Relaxed crystal structures

GdRh2 (Fd-3m), relaxed in r2SCAN:
{"group": "Fd-3m", "origin": 2, "cell": {"a": 7.523}, "sites": [["Gd", "8a", 0.125, 0.125, 0.125], ["Rh", "16d", 0.5, 0.5, 0.5]]}

Gd2Rh6B (Fm-3m), relaxed in r2SCAN:
{"group": "Fm-3m", "cell": {"a": 8.201}, "sites": [["Gd", "8c", 0.25, 0.25, 0.25], ["Rh", "24e", 0.2573, 0, 0], ["B", "4a", 0, 0, 0]]}

GdNi2RhB (P4/mmm), relaxed in r2SCAN:
{"group": "P4/mmm", "cell": {"a": 4.032, "c": 4.161}, "sites": [["Gd", "1a", 0, 0, 0], ["Rh", "1c", 0.5, 0.5, 0], ["Ni", "2e", 0, 0.5, 0.5], ["B", "1d", 0.5, 0.5, 0.5]]}

Gd2Rh6B (R3m), relaxed in r2SCAN:
{"group": "R3m", "cell": {"a": 5.31, "c": 35.37}, "sites": [["Gd", "3a", 0, 0, 0.0442], ["Gd", "3a", 0, 0, 0.9431], ["Gd", "3a", 0, 0, 0.1372], ["Gd", "3a", 0, 0, 0.8411], ["B", "3a", 0, 0, 0.3816], ["B", "3a", 0, 0, 0.7146], ["Rh", "3a", 0, 0, 0.2756], ["Rh", "3a", 0, 0, 0.6091], ["Rh", "3a", 0, 0, 0.4871], ["Rh", "9b", 0.4999, 0.5001, 0.0044], ["Rh", "9b", 0.4989, 0.5011, 0.0906], ["Rh", "9b", 0.4999, 0.5001, 0.8824]]}

Gd2Rh6B (P4/mmm), relaxed in r2SCAN:
{"group": "P4/mmm", "cell": {"a": 4.177, "c": 7.975}, "sites": [["Gd", "2h", 0.5, 0.5, 0.2572], ["B", "1a", 0, 0, 0], ["Rh", "2f", 0, 0.5, 0], ["Rh", "2e", 0, 0.5, 0.5], ["Rh", "2g", 0, 0, 0.2623]]}
